Relaxed structures from a DFT study of an N vacancy near the interface of Si3N4 on the polar faces of Al0.25Ga0.75N

They can include metastable forms and reference structures, such as a clean host or a free molecule. Learned potentials proposed many of the starting structures, and made any amorphous part.

A periodic cell (Al20Ga55H21N145Si50, charge +1), relaxed in r2SCAN:
291
Lattice="11.4786 0 0 -0.4415 11.4701 0 -0.3003 -0.2072 23.7841" pbc="T T T"
H 7.324 10.304 0.016
N 10.179 1.193 0.421
N 0.039 6.634 0.541
N 9.169 4.416 0.672
N 6.99 1.986 0.781
N 3.822 2.716 0.836
N 0.728 3.527 0.824
N 6.083 5.032 0.765
N 2.122 8.908 0.845
N 10.572 9.685 0.82
N 4.295 11.086 0.778
N 8.302 7.378 0.913
N 5.242 8.045 0.91
N 3.094 5.801 0.959
N 7.48 10.428 1.006
N 1.626 0.433 1.097
Al 0.39 1.687 1.082
Ga 8.735 2.515 1.229
Ga 10.136 7.858 1.328
Al 9.259 10.971 1.308
Ga 6.543 0.278 1.408
Ga 5.69 3.198 1.393
Ga 10.936 4.888 1.396
Ga 7.828 5.58 1.439
Ga 1.786 7.051 1.375
Al 0.832 10.167 1.45
Ga 3.392 0.91 1.462
Ga 2.572 4.093 1.457
Al 4.761 6.27 1.451
Ga 6.987 8.637 1.541
Ga 3.905 9.332 1.496
N 8.837 2.51 3.236
N 9.279 10.976 3.224
N 10.973 4.829 3.307
N 10.11 7.839 3.288
N 0.87 10.064 3.347
N 6.538 0.208 3.358
N 3.498 0.954 3.399
N 5.672 3.316 3.352
N 2.549 4.019 3.401
N 7.829 5.548 3.361
N 4.823 6.323 3.371
N 1.738 7.107 3.37
N 6.962 8.626 3.448
N 3.904 9.319 3.42
Ga 10.209 1.287 3.932
Ga 7.021 2.008 3.929
Al 3.037 5.817 3.925
Ga 10.548 9.642 3.944
Ga 1.732 0.396 3.958
Ga 3.917 2.755 4.002
Ga 0.781 3.48 3.99
Ga 9.203 4.29 3.951
Al 6.093 5.055 3.974
Ga -0.026 6.604 3.998
Ga 8.336 7.343 3.978
Al 5.227 8.076 4.015
Al 2.156 8.838 4.013
Ga 7.478 10.452 3.968
Ga 4.369 11.132 4.045
N 3.003 5.835 5.845
N 1.702 0.457 5.901
N 10.123 1.232 5.883
N 7.003 1.956 5.893
N 3.906 2.749 5.933
N 0.78 3.534 5.929
N 9.259 4.3 5.894
N 6.114 5.041 5.855
N -0.024 6.553 5.941
N 8.343 7.359 5.909
N 5.2 8.128 5.89
N 2.174 8.846 5.904
N 10.544 9.647 5.884
N 7.437 10.459 5.913
N 4.381 11.127 5.987
Al 6.562 0.213 6.537
Ga 8.774 2.499 6.511
Ga 5.684 3.259 6.54
Ga 2.582 4.049 6.535
Al 10.984 4.801 6.531
Ga 7.878 5.557 6.502
Ga 4.781 6.317 6.521
Al 1.729 7.087 6.501
Ga 10.117 7.868 6.54
Ga 6.986 8.644 6.507
Al 3.905 9.361 6.534
Ga 9.224 10.918 6.544
Ga 3.474 0.965 6.578
Ga 0.394 1.734 6.588
Ga 0.837 10.13 6.567
N 6.545 0.215 8.434
N 8.767 2.499 8.449
N 10.999 4.787 8.419
N 7.833 5.552 8.432
N 1.732 7.092 8.384
N 6.952 8.626 8.446
N 3.929 9.327 8.417
N 3.429 0.999 8.529
N 0.427 1.697 8.541
N 5.639 3.281 8.491
N 2.617 4.003 8.487
N 4.833 6.313 8.475
N 10.113 7.909 8.475
N 0.854 10.19 8.527
N 9.221 10.916 8.49
Ga 9.205 4.31 9.035
Ga -0.033 6.601 9.036
Ga 8.32 7.358 9.02
Al 5.229 8.088 9.035
Ga 10.092 1.234 9.121
Ga 6.989 1.996 9.098
Al 3.907 2.755 9.112
Ga 0.848 3.517 9.147
Al 6.113 5.031 9.055
Ga 3.028 5.813 9.099
Ga 2.162 8.853 9.122
Ga 7.436 10.408 9.089
Ga 4.319 11.131 9.075
Al 1.727 0.45 9.183
Ga 10.564 9.692 9.199
N 6.132 5 10.945
N 8.346 7.381 10.925
N 5.214 8.086 10.918
N 3.907 2.763 11.007
N 9.197 4.312 10.953
N 2.969 5.84 11.041
N -0.014 6.641 10.953
N 7.435 10.411 11.046
N 4.267 11.049 11.009
N 1.692 0.453 11.101
N 10.072 1.295 11.06
N 7.043 1.98 11.065
N 0.821 3.494 11.138
N 2.183 8.804 11.083
N 10.561 9.755 11.211
Ga 10.968 4.866 11.535
Ga 6.469 0.167 11.595
Al 8.789 2.579 11.585
Ga 5.674 3.229 11.638
Ga 7.863 5.62 11.586
Ga 4.787 6.271 11.561
Ga 10.101 7.9 11.607
Ga 6.986 8.596 11.567
Al 3.932 9.266 11.613
Ga 3.48 0.968 11.721
Al 0.355 1.705 11.664
Al 1.673 7.069 11.682
Ga 2.608 4.057 11.79
Ga 9.132 11.025 11.767
Ga 0.947 10.115 11.875
H 0.228 1.509 13.24
H 3.72 1.126 13.296
N 6.092 0.011 13.424
N 8.939 2.948 13.389
N 10.79 5.203 13.458
N 8.072 5.774 13.5
N 5.007 6.111 13.457
N 9.99 7.821 13.498
N 6.977 8.286 13.453
N 1.392 7.152 13.552
N 4.056 8.694 13.558
N 5.575 3.145 13.731
N 2.951 4.279 13.662
N 9.019 -0.002 13.804
N 1.575 9.833 13.814
H 6.547 3.396 13.949
H -0.019 4.537 13.878
Si 9.143 4.568 13.939
Si 8.392 7.418 14.007
Si 5.486 7.62 14.045
H 4.259 9.629 13.953
Si -0.216 6.844 14.119
Si 4.554 4.659 14.216
H 0.44 2.656 14.297
Si 2.381 8.345 14.317
Si 5.604 1.346 14.45
H 9.319 10.974 14.357
Si 6.954 11.185 14.487
Si 8.834 1.724 14.568
N 0.547 3.392 15.009
N 7.257 1.386 15.15
Si 2.169 3.903 15.123
Si 0.895 10.608 15.105
N 1.524 0.81 15.374
N 10.667 10.652 15.523
N 9.195 4.323 15.607
N 3.366 2.745 15.714
N 8.458 7.86 15.714
N 4.653 0.469 15.772
N 10.09 1.84 15.77
N 5.682 7.657 15.757
N 6.583 10.18 15.792
N 4.706 4.842 15.949
N -0.389 6.795 15.871
Si 10.61 3.461 16.03
N 2.801 8.05 16.009
Si -0.103 0.813 16.125
Si 3.019 1.183 16.144
H 9.034 5.118 16.212
N 1.945 5.258 16.251
Si 7.029 8.591 16.295
Si 9.798 7.588 16.747
Si 4.365 7.934 16.75
N 1.278 10.028 16.748
Si 4.535 3.352 16.843
Si 5.26 10.868 16.776
H 6.417 2.07 16.929
Si 0.494 5.757 17.006
Si 3.438 5.4 17.055
Si -0.374 10.201 17.142
Si 2.502 9.171 17.448
N 4.238 9.581 17.39
N 11.067 4.215 17.473
N 5.693 2.374 17.588
H 6.795 6.053 17.699
N 2.588 1.356 17.794
N 10.292 8.921 17.79
N -0.152 0.32 17.852
N 9.387 6.44 17.943
N 6.844 0.125 18.033
N 4.047 6.708 17.956
N 7.073 8.768 18.01
N 3.489 4.012 18.061
H 2.019 0.623 18.19
N 0.595 6.752 18.447
H 8.742 2.149 18.461
Si 7.916 6.002 18.65
Si 7.359 10.362 18.73
Si 2.66 2.741 18.792
Si 10.048 3.895 18.904
Si 5.914 1.281 19.01
N 9.623 2.212 18.968
Si 10.342 0.688 19.247
N 8.341 4.437 19.201
Si 10.554 6.519 19.224
N 2.098 8.858 19.19
N 8.965 10.675 19.354
Si 10.099 9.303 19.489
Si 6.485 8.13 19.57
Si 4.26 6.287 19.675
N 4.966 -0.051 19.816
N 1.284 3.038 19.827
Si 1.594 7.279 19.791
N 10.914 4.985 19.937
N 3.78 2.317 20.002
N 5.41 4.914 20.03
N 2.55 5.869 20.131
N 7.486 6.872 20.108
N 4.879 7.931 20.131
N 6.381 2.486 20.238
N 9.891 7.78 20.172
N 6.621 9.76 20.17
Si 7.092 4.056 20.291
N 2.123 0.325 20.368
Si 1.702 10.069 20.431
Si 1.116 4.671 20.455
N -0.042 9.896 20.451
Si 4.877 3.379 20.614
Si 3.756 0.751 20.651
Si 4.766 9.743 20.654
Si 1.106 1.604 20.893
N 10.964 0.948 20.974
H -0.405 10.71 20.961
Si 8.682 7.393 21.32
N 0.696 7.386 21.421
H 0.151 8.248 21.373
N 3.122 9.884 21.533
Si 7.241 10.105 21.762
N 8.332 0.308 21.979
N 7.331 4.335 22.035
N 0.772 4.849 22.179
N 9.536 6.048 22.221
N 8.199 8.769 22.18
N 4.045 0.944 22.338
H 7.524 0.859 22.292
Si 9.77 1.278 22.299
N 4.49 3.656 22.275
N 5.517 10.155 22.265
N 1.622 2.278 22.414
N 10.086 3.054 22.358
H 5.45 6.156 22.401
Si -0.172 6.26 22.494
Si 8.939 4.428 22.678
Si 5.749 4.764 22.792
Si 4.036 10.83 22.805
Si 3.411 2.419 22.895
Si 0.344 3.377 22.864
H 1.889 8.681 23.607
H 10.228 9.449 23.579
H 7.944 7.331 23.686
H 4.973 7.895 23.673

A periodic cell (Al20Ga55H21N145Si50, charge +3), relaxed in r2SCAN:
291
Lattice="11.4786 0 0 -0.4415 11.4701 0 -0.3003 -0.2072 23.7841" pbc="T T T"
H 7.463 10.255 0.035
N 0.028 6.643 0.547
N 9.165 4.412 0.661
N 6.964 1.99 0.803
N 3.797 2.72 0.829
N 0.695 3.528 0.78
N 6.065 5.033 0.772
N 4.283 11.088 0.772
N 8.283 7.376 0.916
N 5.215 8.049 0.907
N 2.089 8.939 0.859
N 10.537 9.718 0.889
Al 0.335 1.692 1.031
N 3.076 5.814 0.956
N 7.484 10.414 1.034
N 10.117 1.24 1.165
Ga 8.709 2.496 1.301
Ga 10.114 7.868 1.329
Ga 6.551 0.268 1.406
N 1.584 0.497 1.436
Ga 5.671 3.199 1.398
Ga 2.543 4.102 1.408
Ga 10.916 4.889 1.372
Ga 7.818 5.571 1.441
Al 4.746 6.273 1.448
Ga 1.768 7.062 1.373
Ga 3.419 0.924 1.485
Ga 6.96 8.63 1.542
Ga 3.886 9.337 1.497
Al 0.791 10.163 1.513
Al 9.228 10.969 1.499
N 8.693 2.558 3.339
N 10.922 4.833 3.299
N 10.072 7.824 3.297
N 6.547 0.184 3.373
N 3.575 0.934 3.418
N 5.615 3.322 3.36
N 2.552 4.019 3.371
N 7.806 5.537 3.365
N 4.811 6.312 3.37
N 1.718 7.062 3.376
N 3.884 9.299 3.427
N 0.846 9.954 3.391
N 9.187 10.833 3.383
N 6.917 8.576 3.452
Ga 1.914 0.192 3.942
Al 3.059 5.825 3.925
Ga 9.741 1.142 3.994
Ga 6.905 2.01 3.98
Ga 3.894 2.745 4.032
Ga 9.152 4.298 4.011
Al 6.073 5.047 3.987
Ga -0.067 6.642 4.011
Ga 8.302 7.322 3.996
Al 5.2 8.049 4.03
Al 2.158 8.768 4.04
Ga 10.525 9.584 4.03
Ga 7.387 10.355 4.041
Ga 0.857 3.885 4.117
Ga 4.406 11.092 4.073
N 1.676 0.443 5.841
N 2.981 5.813 5.844
N 10.08 1.217 5.872
N 6.956 1.937 5.934
N 3.876 2.739 5.95
N 0.754 3.541 5.947
N 9.234 4.301 5.937
N 6.091 5.026 5.866
N -0.046 6.536 5.949
N 8.32 7.347 5.925
N 5.176 8.107 5.902
N 2.16 8.822 5.923
N 10.529 9.619 5.944
N 7.394 10.433 5.968
N 4.357 11.105 6.007
Ga 8.728 2.505 6.546
Ga 7.844 5.555 6.535
Ga 4.762 6.302 6.544
Al 1.71 7.067 6.524
Ga 6.956 8.614 6.55
Al 6.528 0.195 6.587
Ga 3.455 0.951 6.591
Ga 0.368 1.709 6.555
Ga 5.655 3.253 6.576
Ga 2.587 4.042 6.588
Al 10.94 4.807 6.585
Ga 10.089 7.842 6.584
Al 3.888 9.339 6.561
Ga 0.822 10.105 6.59
Ga 9.192 10.879 6.582
N 10.981 4.775 8.449
N 1.714 7.074 8.398
N 3.914 9.311 8.434
N 6.52 0.201 8.469
N 3.405 0.986 8.531
N 0.407 1.682 8.506
N 8.746 2.487 8.466
N 5.615 3.271 8.513
N 2.598 3.99 8.512
N 7.811 5.541 8.454
N 4.812 6.299 8.489
N 10.096 7.889 8.505
N 6.935 8.605 8.475
N 0.842 10.18 8.536
N 9.201 10.903 8.51
Ga 10.077 1.222 9.131
Ga 6.966 1.983 9.124
Al 3.888 2.739 9.138
Ga 9.182 4.3 9.059
Al 6.093 5.019 9.082
Ga 3.011 5.803 9.126
Ga -0.045 6.588 9.069
Ga 8.303 7.343 9.056
Al 5.212 8.073 9.061
Ga 2.15 8.836 9.138
Ga 7.413 10.391 9.114
Ga 4.293 11.114 9.098
Al 1.706 0.441 9.195
Ga 0.827 3.497 9.164
Ga 10.549 9.678 9.219
N 5.205 8.075 10.935
N 3.891 2.749 11.024
N 9.184 4.304 10.967
N 6.119 4.988 10.962
N -0.022 6.626 10.976
N 8.338 7.369 10.951
N 4.245 11.037 11.024
N 1.673 0.447 11.112
N 10.062 1.287 11.062
N 7.028 1.969 11.079
N 0.808 3.478 11.145
N 2.958 5.825 11.056
N 2.174 8.786 11.089
N 7.422 10.399 11.059
N 10.551 9.742 11.22
Ga 10.956 4.85 11.548
Ga 6.453 0.154 11.6
Al 8.774 2.57 11.59
Ga 7.848 5.609 11.607
Ga 4.777 6.263 11.574
Ga 10.095 7.888 11.626
Ga 6.977 8.586 11.585
Al 3.921 9.254 11.63
Ga 3.466 0.956 11.74
Al 0.338 1.696 11.681
Ga 5.66 3.219 11.654
Al 1.666 7.053 11.698
Ga 2.594 4.043 11.805
Ga 9.12 11.015 11.772
Ga 0.941 10.098 11.872
H 3.727 1.125 13.313
H 0.189 1.526 13.259
N 6.077 -0.01 13.424
N 8.924 2.946 13.388
N 10.79 5.18 13.472
N 8.07 5.766 13.515
N 5.006 6.104 13.461
N 10.002 7.803 13.515
N 6.985 8.281 13.468
N 1.4 7.131 13.569
N 4.068 8.677 13.568
N 5.566 3.14 13.734
N 2.935 4.279 13.675
N 9.009 -0.01 13.788
N 1.616 9.813 13.787
H -0.02 4.518 13.89
Si 9.137 4.558 13.95
H 6.538 3.394 13.95
Si 8.399 7.407 14.015
H 4.265 9.615 13.958
Si -0.208 6.819 14.127
Si 5.495 7.608 14.052
Si 4.546 4.657 14.216
H 0.426 2.684 14.306
Si 2.398 8.323 14.317
H 9.315 10.966 14.331
Si 5.598 1.338 14.439
Si 8.816 1.714 14.549
Si 6.948 11.171 14.476
N 7.248 1.375 15.136
N 0.546 3.377 15.06
Si 2.172 3.897 15.144
Si 0.948 10.608 15.062
N 1.571 0.815 15.308
N 10.709 10.655 15.437
N 9.187 4.317 15.621
N 10.073 1.826 15.745
N 3.386 2.758 15.724
N 8.47 7.849 15.722
N 4.663 0.473 15.771
N 5.693 7.651 15.764
N 6.595 10.177 15.793
N 4.714 4.862 15.943
N -0.384 6.756 15.883
Si -0.067 0.831 15.993
Si 10.583 3.44 16.047
N 2.809 8.044 16.018
Si 3.042 1.19 16.127
H 9.018 5.115 16.218
N 1.946 5.234 16.291
Si 7.039 8.586 16.286
Si 9.816 7.582 16.742
N 1.299 10.056 16.727
Si 4.569 3.37 16.832
Si 4.38 7.942 16.754
Si 5.274 10.876 16.767
H 6.447 2.074 16.905
Si 0.498 5.74 17.025
Si 3.46 5.413 17.061
Si -0.365 10.217 17.061
Si 2.514 9.182 17.431
N 4.249 9.592 17.384
N 11.026 4.133 17.528
N 5.734 2.393 17.57
N -0.141 0.376 17.722
H 6.815 6.062 17.718
N 2.594 1.375 17.771
N 10.329 8.938 17.754
N 6.871 0.145 18.017
N 9.416 6.448 17.959
N 4.066 6.721 17.965
N 7.096 8.77 18.002
N 3.546 4.03 18.069
H 2.089 0.619 18.203
N 0.614 6.746 18.455
Si 7.941 6.035 18.662
Si 7.384 10.371 18.691
Si 2.711 2.757 18.766
H 8.569 2.171 18.944
Si 5.933 1.308 18.992
Si 10.037 3.941 18.968
Si 10.426 0.633 19.107
N 8.352 4.461 19.23
Si 10.579 6.537 19.24
N 2.119 8.862 19.177
N 9.01 10.678 19.297
N 9.502 2.165 19.362
Si 10.149 9.31 19.456
Si 6.516 8.155 19.568
Si 4.28 6.324 19.679
N 5.021 -0.039 19.808
N 1.367 3.085 19.827
Si 1.615 7.295 19.791
N 3.838 2.305 19.963
N 5.418 4.944 20.046
N 10.942 5.007 19.964
N 2.577 5.896 20.146
N 7.514 6.9 20.124
N 4.913 7.963 20.133
N 6.415 2.527 20.23
N 9.918 7.808 20.167
N 6.67 9.79 20.151
N 2.19 0.328 20.328
Si 7.063 4.13 20.3
N 0.001 9.912 20.423
Si 1.749 10.076 20.412
Si 1.17 4.702 20.461
Si 3.811 0.75 20.64
Si 4.888 3.393 20.608
Si 4.819 9.774 20.646
N 11.086 0.965 20.742
Si 1.189 1.619 20.821
H -0.375 10.698 20.959
Si 9.624 1.642 21.341
Si 8.709 7.455 21.327
N 0.711 7.395 21.428
H 0.169 8.258 21.383
N 3.172 9.901 21.524
Si 7.296 10.195 21.719
N 8.411 0.466 21.824
N 7.306 4.383 22.043
N 10.046 3.076 22.242
N 0.785 4.845 22.183
N 9.537 6.083 22.226
N 8.255 8.861 22.166
N 4.06 0.957 22.332
H 7.658 0.986 22.292
N 4.47 3.667 22.265
N 5.579 10.228 22.253
N 1.6 2.234 22.402
H 5.401 6.175 22.419
Si -0.163 6.266 22.494
Si 8.908 4.471 22.677
Si 0.329 3.359 22.819
Si 5.718 4.784 22.8
Si 4.074 10.848 22.798
Si 3.412 2.418 22.887
H 1.851 8.709 23.62
H 7.926 7.307 23.688
H 4.945 7.893 23.67
H 10.131 9.53 23.65

A periodic cell (Al20Ga55H21N145Si50, charge +2, net moment 1 μB), relaxed in r2SCAN:
291
Lattice="11.4786 0 0 -0.4415 11.4701 0 -0.3003 -0.2072 23.7841" pbc="T T T"
H 7.461 10.255 0.043
N 0.027 6.634 0.551
N 9.165 4.41 0.663
N 6.964 1.986 0.803
N 3.801 2.717 0.83
N 0.698 3.514 0.79
N 6.064 5.029 0.778
N 4.289 11.083 0.774
N 8.281 7.373 0.925
N 5.215 8.042 0.919
N 2.091 8.922 0.865
N 10.529 9.704 0.896
N 3.073 5.803 0.958
N 7.48 10.411 1.043
N 10.103 1.228 1.129
Al 0.33 1.686 1.135
N 1.604 0.46 1.223
Ga 8.709 2.486 1.319
Ga 10.116 7.861 1.347
Ga 6.548 0.267 1.418
Ga 5.67 3.191 1.409
Ga 2.546 4.093 1.435
Ga 10.918 4.876 1.389
Ga 7.819 5.568 1.449
Ga 1.768 7.054 1.387
Ga 3.395 0.912 1.47
Al 4.739 6.267 1.463
Ga 3.882 9.334 1.502
Al 0.794 10.169 1.489
Al 9.226 10.965 1.51
Ga 6.959 8.629 1.558
N 8.712 2.547 3.347
N 10.933 4.815 3.309
N 10.082 7.814 3.31
N 6.525 0.188 3.379
N 3.516 0.939 3.409
N 5.622 3.314 3.368
N 2.534 4.017 3.388
N 7.801 5.54 3.371
N 4.796 6.309 3.381
N 1.714 7.083 3.383
N 3.878 9.305 3.43
N 0.839 10.017 3.381
N 9.196 10.858 3.393
N 6.918 8.588 3.465
Al 3.026 5.812 3.935
Ga 1.802 0.301 3.972
Ga 9.934 1.204 3.953
Ga 6.935 2.003 3.982
Ga 3.885 2.746 4.02
Ga 0.795 3.62 4.046
Ga 9.159 4.294 4.002
Al 6.066 5.045 3.989
Ga -0.056 6.599 4.014
Ga 8.305 7.327 3.998
Al 5.193 8.054 4.032
Al 2.139 8.804 4.033
Ga 10.527 9.591 4.02
Ga 7.401 10.387 4.04
Ga 4.368 11.108 4.065
N 1.679 0.441 5.897
N 10.086 1.218 5.891
N 6.957 1.939 5.939
N 3.874 2.738 5.948
N 9.235 4.3 5.936
N 6.089 5.028 5.87
N 2.978 5.817 5.854
N 8.318 7.347 5.929
N 5.173 8.11 5.907
N 2.154 8.828 5.923
N 10.53 9.62 5.943
N 0.754 3.53 5.951
N -0.046 6.536 5.956
N 7.393 10.436 5.972
N 4.352 11.111 6.007
Ga 8.736 2.496 6.534
Ga 7.848 5.551 6.529
Ga 4.757 6.303 6.538
Al 1.707 7.07 6.518
Ga 6.955 8.618 6.542
Al 6.526 0.197 6.579
Ga 3.451 0.954 6.596
Ga 0.364 1.715 6.578
Ga 5.651 3.251 6.567
Ga 2.567 4.039 6.566
Al 10.953 4.797 6.566
Ga 10.092 7.843 6.575
Al 3.882 9.344 6.554
Ga 0.821 10.11 6.596
Ga 9.194 10.892 6.568
N 10.982 4.775 8.444
N 1.714 7.077 8.398
N 3.912 9.313 8.434
N 6.518 0.201 8.468
N 3.407 0.988 8.543
N 0.407 1.683 8.535
N 8.745 2.487 8.467
N 5.614 3.272 8.513
N 2.597 3.991 8.506
N 7.811 5.541 8.454
N 4.812 6.3 8.49
N 10.095 7.89 8.503
N 6.934 8.606 8.473
N 0.841 10.179 8.549
N 9.201 10.903 8.509
Ga 9.184 4.299 9.049
Ga 8.303 7.343 9.047
Ga 10.075 1.222 9.13
Ga 6.966 1.985 9.114
Al 3.886 2.743 9.132
Al 6.093 5.02 9.074
Ga 3.01 5.801 9.115
Ga -0.047 6.587 9.059
Al 5.211 8.075 9.053
Ga 2.148 8.836 9.136
Ga 7.415 10.392 9.104
Ga 4.293 11.116 9.093
Al 1.706 0.442 9.2
Ga 0.828 3.5 9.159
Ga 10.546 9.678 9.212
N 8.338 7.37 10.948
N 5.205 8.077 10.933
N 3.891 2.753 11.025
N 9.184 4.305 10.964
N 6.12 4.99 10.959
N -0.022 6.628 10.973
N 4.246 11.038 11.025
N 1.678 0.449 11.124
N 10.06 1.287 11.066
N 7.027 1.97 11.077
N 0.808 3.482 11.148
N 2.958 5.826 11.053
N 2.175 8.786 11.091
N 7.423 10.398 11.055
N 10.551 9.743 11.222
Ga 10.956 4.852 11.542
Ga 6.456 0.153 11.594
Al 8.773 2.571 11.585
Ga 5.661 3.222 11.647
Ga 7.849 5.609 11.6
Ga 4.776 6.264 11.567
Ga 10.095 7.889 11.62
Ga 6.977 8.587 11.579
Al 3.922 9.255 11.627
Ga 3.472 0.96 11.735
Al 0.337 1.7 11.678
Al 1.666 7.054 11.693
Ga 2.592 4.047 11.8
Ga 9.12 11.015 11.765
Ga 0.941 10.099 11.869
H 3.766 1.137 13.315
H 0.187 1.535 13.258
N 6.077 -0.018 13.42
N 8.921 2.947 13.386
N 10.789 5.181 13.469
N 8.069 5.766 13.511
N 5.005 6.105 13.457
N 10.001 7.803 13.513
N 6.985 8.28 13.466
N 1.399 7.13 13.567
N 4.067 8.676 13.568
N 5.564 3.142 13.73
N 2.933 4.279 13.674
N 9.007 -0.009 13.789
N 1.616 9.813 13.79
H 6.536 3.394 13.949
H -0.021 4.518 13.884
Si 9.136 4.558 13.945
Si 8.399 7.407 14.012
Si 5.495 7.609 14.049
H 4.265 9.614 13.956
Si -0.209 6.819 14.125
Si 4.546 4.657 14.211
H 0.424 2.685 14.303
Si 2.398 8.322 14.316
H 9.313 10.966 14.33
Si 5.584 1.333 14.424
Si 8.811 1.714 14.545
Si 6.945 11.173 14.474
N 7.24 1.377 15.127
N 0.545 3.376 15.058
Si 2.171 3.897 15.142
Si 0.947 10.607 15.064
N 1.569 0.813 15.308
N 10.708 10.653 15.44
N 9.186 4.318 15.618
N 10.07 1.826 15.742
N 3.384 2.756 15.72
N 8.471 7.85 15.72
N 4.659 0.469 15.768
N 5.692 7.651 15.762
N 6.594 10.178 15.791
N 4.713 4.862 15.939
N -0.384 6.757 15.882
Si -0.07 0.831 15.994
Si 10.581 3.441 16.045
N 2.808 8.042 16.017
Si 3.041 1.189 16.126
H 9.019 5.116 16.215
N 1.945 5.234 16.29
Si 7.039 8.587 16.286
Si 9.816 7.582 16.742
N 1.299 10.055 16.729
Si 4.568 3.369 16.828
Si 4.38 7.942 16.753
Si 5.273 10.877 16.767
H 6.444 2.07 16.899
Si 0.496 5.739 17.026
Si 3.459 5.412 17.059
Si -0.364 10.218 17.065
Si 2.514 9.179 17.434
N 4.249 9.591 17.383
N 11.023 4.135 17.525
N 5.732 2.391 17.564
N -0.141 0.377 17.722
H 6.819 6.062 17.715
N 2.595 1.375 17.769
N 10.329 8.939 17.755
N 6.871 0.146 18.015
N 9.417 6.448 17.959
N 4.066 6.72 17.964
N 7.096 8.772 18.001
N 3.546 4.029 18.064
H 2.1 0.617 18.208
N 0.614 6.745 18.454
Si 7.942 6.033 18.663
Si 7.385 10.373 18.692
Si 2.713 2.757 18.765
H 8.574 2.169 18.939
Si 5.929 1.31 18.992
Si 10.038 3.937 18.969
Si 10.429 0.637 19.111
N 8.353 4.46 19.229
Si 10.58 6.535 19.242
N 2.118 8.86 19.179
N 9.012 10.681 19.297
N 9.508 2.166 19.355
Si 10.149 9.31 19.459
Si 6.518 8.155 19.569
Si 4.282 6.322 19.68
N 5.021 -0.04 19.804
N 1.366 3.085 19.816
Si 1.614 7.292 19.796
N 3.846 2.303 19.956
N 5.42 4.942 20.039
N 10.943 5.005 19.962
N 2.578 5.893 20.146
N 7.515 6.899 20.122
N 4.914 7.963 20.13
N 6.418 2.527 20.226
N 9.917 7.807 20.166
N 6.672 9.79 20.151
N 2.194 0.329 20.325
Si 7.067 4.128 20.304
N 0.002 9.913 20.423
Si 1.751 10.077 20.415
Si 1.168 4.696 20.47
Si 3.815 0.75 20.642
Si 4.89 3.393 20.61
Si 4.819 9.776 20.648
N 11.092 0.967 20.743
Si 1.197 1.623 20.823
H -0.372 10.697 20.964
Si 8.711 7.449 21.331
Si 9.633 1.634 21.362
N 0.71 7.388 21.428
H 0.168 8.251 21.386
N 3.174 9.903 21.522
Si 7.295 10.192 21.723
N 8.413 0.46 21.826
N 7.309 4.38 22.044
N 10.05 3.074 22.245
N 0.778 4.838 22.187
N 9.537 6.079 22.224
N 8.253 8.857 22.162
N 5.579 10.227 22.249
N 4.069 0.959 22.33
H 7.674 0.978 22.319
N 4.474 3.666 22.263
N 1.626 2.257 22.382
H 5.408 6.168 22.419
Si -0.164 6.26 22.507
Si 8.911 4.465 22.686
Si 0.341 3.345 22.837
Si 5.72 4.779 22.81
Si 4.076 10.85 22.805
Si 3.412 2.419 22.892
H 1.853 8.693 23.626
H 7.926 7.306 23.698
H 4.947 7.883 23.682
H 10.121 9.522 23.658
